Relaxed structures from a DFT study of Cr(CO)6 adsorbed on bare Si(100), with buckled dimers (p(2×2))

They can include metastable forms and reference structures, such as a clean host or a free molecule. Learned potentials proposed many of the starting structures, and made any amorphous part.

A slab (C6CrH16O6Si56), relaxed in r2SCAN+rVV10 with the first 32 atoms held:
85
Lattice="10.8715 0 0 0 10.8715 0 0 0 30" pbc="T T F"
H 0.814 0.797 5.007
H 6.227 0.815 5
H 1.92 1.904 5.007
H 7.338 1.927 5
H 3.515 3.532 5.007
H 8.969 3.509 5
H 4.622 4.638 5.007
H 10.08 4.62 5
H 6.25 6.233 5.007
H 0.791 6.251 5
H 7.356 7.339 5.007
H 1.903 7.362 5
H 3.533 8.945 5
H 8.951 8.968 5.007
H 4.644 10.056 5
H 10.057 10.074 5.007
Si 0 0 5.929
Si 5.436 0 5.929
Si 2.718 2.718 5.929
Si 8.154 2.718 5.929
Si 0 5.436 5.929
Si 5.436 5.436 5.929
Si 2.718 8.154 5.929
Si 8.154 8.154 5.929
Si 4.077 1.359 7.287
Si 9.513 1.359 7.287
Si 1.359 4.077 7.287
Si 6.795 4.077 7.287
Si 4.077 6.795 7.287
Si 9.513 6.795 7.287
Si 1.359 9.513 7.287
Si 6.795 9.513 7.287
Si 8.15 0.007 8.65
Si 5.473 2.683 8.649
Si 10.83 2.761 8.633
Si 8.161 5.424 8.641
Si 5.396 8.183 8.637
Si 2.729 10.859 8.637
Si 2.702 5.458 8.65
Si 0.044 8.114 8.65
Si 1.33 1.37 9.891
Si 4.084 4.066 9.914
Si 6.77 6.801 9.914
Si 9.541 9.496 9.925
Si 6.818 1.345 10.092
Si 9.504 4.105 10.077
Si 1.378 6.789 10.117
Si 4.053 9.512 10.071
Si 2.672 2.737 11.202
Si 8.148 8.148 11.235
Si 0.013 0.003 11.254
Si 5.405 5.457 11.252
Si 8.203 2.7 11.482
Si 10.862 5.435 11.505
Si 2.717 8.184 11.526
Si 5.452 10.826 11.457
Si 3.971 1.374 12.623
Si 1.336 3.922 12.744
Si 6.774 4.138 12.718
Si 9.704 1.388 12.785
Si 4.224 6.832 12.781
Si 9.527 6.959 12.772
Si 6.814 9.373 12.761
Si 1.22 9.556 12.791
Si 7.458 6.215 13.527
Si 8.871 10.206 13.492
Si 4.856 3.236 13.7
Si 3.235 4.914 13.7
Si 2.054 0.654 13.775
Si 5.868 7.76 14.241
Si 10.427 8.621 14.213
Si 0.423 2.34 14.288
O 2.785 0.258 15.539
C 4.198 3.453 15.531
O 3.412 4.498 15.474
O 6.853 0.972 15.887
C 3.41 1.028 16.212
C 5.937 1.466 16.37
Cr 4.388 2.233 17.123
C 5.421 3.721 17.789
C 2.808 3.004 17.856
O 6.02 4.636 18.105
O 1.852 3.446 18.291
C 4.604 1.173 18.686
O 4.711 0.529 19.623

A slab (C6CrH16O6Si56), relaxed in r2SCAN+rVV10 with the first 32 atoms held:
85
Lattice="10.8715 0 0 0 10.8715 0 0 0 30" pbc="T T F"
H 0.814 0.797 5.007
H 6.227 0.815 5
H 1.92 1.904 5.007
H 7.338 1.927 5
H 3.515 3.532 5.007
H 8.969 3.509 5
H 4.622 4.638 5.007
H 10.08 4.62 5
H 6.25 6.233 5.007
H 0.791 6.251 5
H 7.356 7.339 5.007
H 1.903 7.362 5
H 3.533 8.945 5
H 8.951 8.968 5.007
H 4.644 10.056 5
H 10.057 10.074 5.007
Si 0 0 5.929
Si 5.436 0 5.929
Si 2.718 2.718 5.929
Si 8.154 2.718 5.929
Si 0 5.436 5.929
Si 5.436 5.436 5.929
Si 2.718 8.154 5.929
Si 8.154 8.154 5.929
Si 4.077 1.359 7.287
Si 9.513 1.359 7.287
Si 1.359 4.077 7.287
Si 6.795 4.077 7.287
Si 4.077 6.795 7.287
Si 9.513 6.795 7.287
Si 1.359 9.513 7.287
Si 6.795 9.513 7.287
Si 8.148 0.008 8.648
Si 5.474 2.681 8.649
Si 10.833 2.76 8.635
Si 8.161 5.426 8.641
Si 0.046 8.11 8.647
Si 5.395 8.187 8.636
Si 2.728 10.862 8.639
Si 2.704 5.452 8.651
Si 1.341 1.38 9.901
Si 4.093 4.066 9.918
Si 6.772 6.809 9.911
Si 9.54 9.492 9.914
Si 6.815 1.341 10.095
Si 9.504 4.103 10.076
Si 1.376 6.78 10.114
Si 4.051 9.517 10.072
Si 0.006 0.009 11.241
Si 2.683 2.744 11.226
Si 5.411 5.466 11.248
Si 8.15 8.154 11.234
Si 8.197 2.704 11.479
Si 10.854 5.434 11.509
Si 2.719 8.174 11.515
Si 5.449 10.826 11.467
Si 4 1.381 12.671
Si 6.764 4.132 12.711
Si 9.679 1.368 12.777
Si 1.338 3.936 12.76
Si 4.215 6.821 12.775
Si 9.513 6.956 12.772
Si 6.802 9.362 12.768
Si 1.198 9.511 12.782
Si 1.95 0.703 13.549
Si 7.444 6.205 13.525
Si 8.853 10.189 13.508
Si 4.863 3.261 13.738
Si 3.231 4.921 13.737
Si 5.854 7.748 14.243
Si 10.418 8.603 14.233
Si 0.412 2.321 14.262
O 3.47 4.603 15.483
C 4.348 3.61 15.596
O 7.157 1.355 15.743
O 3.143 0.393 16.241
C 6.303 1.864 16.325
C 3.79 1.248 16.66
Cr 4.878 2.671 17.234
C 5.95 4.196 17.617
O 6.585 5.132 17.78
C 3.403 3.485 18.116
O 2.513 3.966 18.644
C 5.38 1.774 18.838
O 5.674 1.243 19.807

A slab (C6CrH16O6Si56), relaxed in r2SCAN+rVV10 with the first 32 atoms held:
85
Lattice="10.8715 0 0 0 10.8715 0 0 0 30" pbc="T T F"
H 0.814 0.797 5.007
H 6.227 0.815 5
H 1.92 1.904 5.007
H 7.338 1.927 5
H 3.515 3.532 5.007
H 8.969 3.509 5
H 4.622 4.638 5.007
H 10.08 4.62 5
H 6.25 6.233 5.007
H 0.791 6.251 5
H 7.356 7.339 5.007
H 1.903 7.362 5
H 3.533 8.945 5
H 8.951 8.968 5.007
H 4.644 10.056 5
H 10.057 10.074 5.007
Si 0 0 5.929
Si 5.436 0 5.929
Si 2.718 2.718 5.929
Si 8.154 2.718 5.929
Si 0 5.436 5.929
Si 5.436 5.436 5.929
Si 2.718 8.154 5.929
Si 8.154 8.154 5.929
Si 4.077 1.359 7.287
Si 9.513 1.359 7.287
Si 1.359 4.077 7.287
Si 6.795 4.077 7.287
Si 4.077 6.795 7.287
Si 9.513 6.795 7.287
Si 1.359 9.513 7.287
Si 6.795 9.513 7.287
Si 8.147 0.006 8.648
Si 5.473 2.68 8.649
Si 10.839 2.759 8.636
Si 8.164 5.426 8.639
Si 0.045 8.108 8.648
Si 5.394 8.192 8.635
Si 2.728 10.864 8.641
Si 2.702 5.45 8.651
Si 1.346 1.382 9.911
Si 4.088 4.062 9.918
Si 6.774 6.813 9.901
Si 9.534 9.485 9.915
Si 6.814 1.339 10.095
Si 9.51 4.103 10.073
Si 1.375 6.778 10.115
Si 4.052 9.522 10.077
Si 0.001 0.004 11.234
Si 2.689 2.743 11.248
Si 5.41 5.471 11.226
Si 8.146 8.148 11.242
Si 8.2 2.705 11.467
Si 10.853 5.434 11.516
Si 2.721 8.171 11.51
Si 5.451 10.829 11.479
Si 4.023 1.39 12.711
Si 6.774 4.154 12.672
Si 9.665 1.353 12.768
Si 1.335 3.939 12.776
Si 4.219 6.815 12.761
Si 9.516 6.956 12.783
Si 6.788 9.347 12.777
Si 1.2 9.512 12.772
Si 1.95 0.71 13.525
Si 7.452 6.204 13.55
Si 8.838 10.173 13.509
Si 4.895 3.29 13.739
Si 3.235 4.922 13.738
Si 0.407 2.301 14.244
Si 10.424 8.607 14.234
Si 5.834 7.742 14.262
O 3.553 4.682 15.485
C 4.545 3.803 15.598
O 6.81 0.998 15.743
C 6.295 1.849 16.326
O 7.758 5.013 16.252
C 6.903 4.362 16.668
Cr 5.482 3.27 17.236
C 3.958 2.194 17.613
O 3.022 1.557 17.772
C 4.664 4.74 18.123
O 4.181 5.627 18.653
C 6.375 2.762 18.841
O 6.903 2.465 19.81

A slab (C6CrH16O6Si56), relaxed in r2SCAN+rVV10 with the first 32 atoms held:
85
Lattice="10.8715 0 0 0 10.8715 0 0 0 30" pbc="T T F"
H 0.814 0.797 5.007
H 6.227 0.815 5
H 1.92 1.904 5.007
H 7.338 1.927 5
H 3.515 3.532 5.007
H 8.969 3.509 5
H 4.622 4.638 5.007
H 10.08 4.62 5
H 6.25 6.233 5.007
H 0.791 6.251 5
H 7.356 7.339 5.007
H 1.903 7.362 5
H 3.533 8.945 5
H 8.951 8.968 5.007
H 4.644 10.056 5
H 10.057 10.074 5.007
Si 0 0 5.929
Si 5.436 0 5.929
Si 2.718 2.718 5.929
Si 8.154 2.718 5.929
Si 0 5.436 5.929
Si 5.436 5.436 5.929
Si 2.718 8.154 5.929
Si 8.154 8.154 5.929
Si 4.077 1.359 7.287
Si 9.513 1.359 7.287
Si 1.359 4.077 7.287
Si 6.795 4.077 7.287
Si 4.077 6.795 7.287
Si 9.513 6.795 7.287
Si 1.359 9.513 7.287
Si 6.795 9.513 7.287
Si 8.144 0.009 8.645
Si 5.485 2.67 8.642
Si 10.823 2.766 8.642
Si 2.709 5.446 8.644
Si 8.164 5.427 8.645
Si 0.047 8.107 8.643
Si 5.39 8.2 8.643
Si 2.727 10.862 8.644
Si 1.335 1.382 9.897
Si 4.102 4.053 9.896
Si 6.774 6.819 9.902
Si 9.535 9.489 9.902
Si 6.819 1.337 10.102
Si 9.49 4.099 10.102
Si 1.38 6.772 10.1
Si 4.057 9.535 10.1
Si 10.87 0.001 11.225
Si 2.719 2.718 11.218
Si 5.439 5.434 11.223
Si 8.155 8.154 11.233
Si 5.435 0.002 11.509
Si 8.154 2.717 11.512
Si 0.002 5.433 11.509
Si 2.719 8.153 11.504
Si 4.227 6.79 12.749
Si 9.67 1.363 12.766
Si 4.075 1.516 12.752
Si 1.362 3.919 12.752
Si 6.638 4.071 12.765
Si 9.517 6.942 12.765
Si 6.793 9.365 12.766
Si 1.211 9.516 12.751
Si 2.022 0.702 13.491
Si 3.415 4.734 13.492
Si 7.455 6.128 13.495
Si 8.855 10.177 13.497
Si 0.451 2.278 14.23
Si 4.986 3.157 14.231
Si 5.878 7.7 14.209
Si 10.432 8.604 14.211
O 2.079 6.066 15.842
O 3.423 10.211 15.832
C 2.333 6.863 16.626
C 3.186 9.413 16.619
Cr 2.769 8.137 17.947
O 5.622 7.09 18.029
C 4.556 7.49 17.974
C 0.984 8.784 17.994
O 10.789 9.183 18.057
C 2.314 6.877 19.291
C 3.243 9.398 19.284
O 2.035 6.119 20.097
O 3.534 10.157 20.085
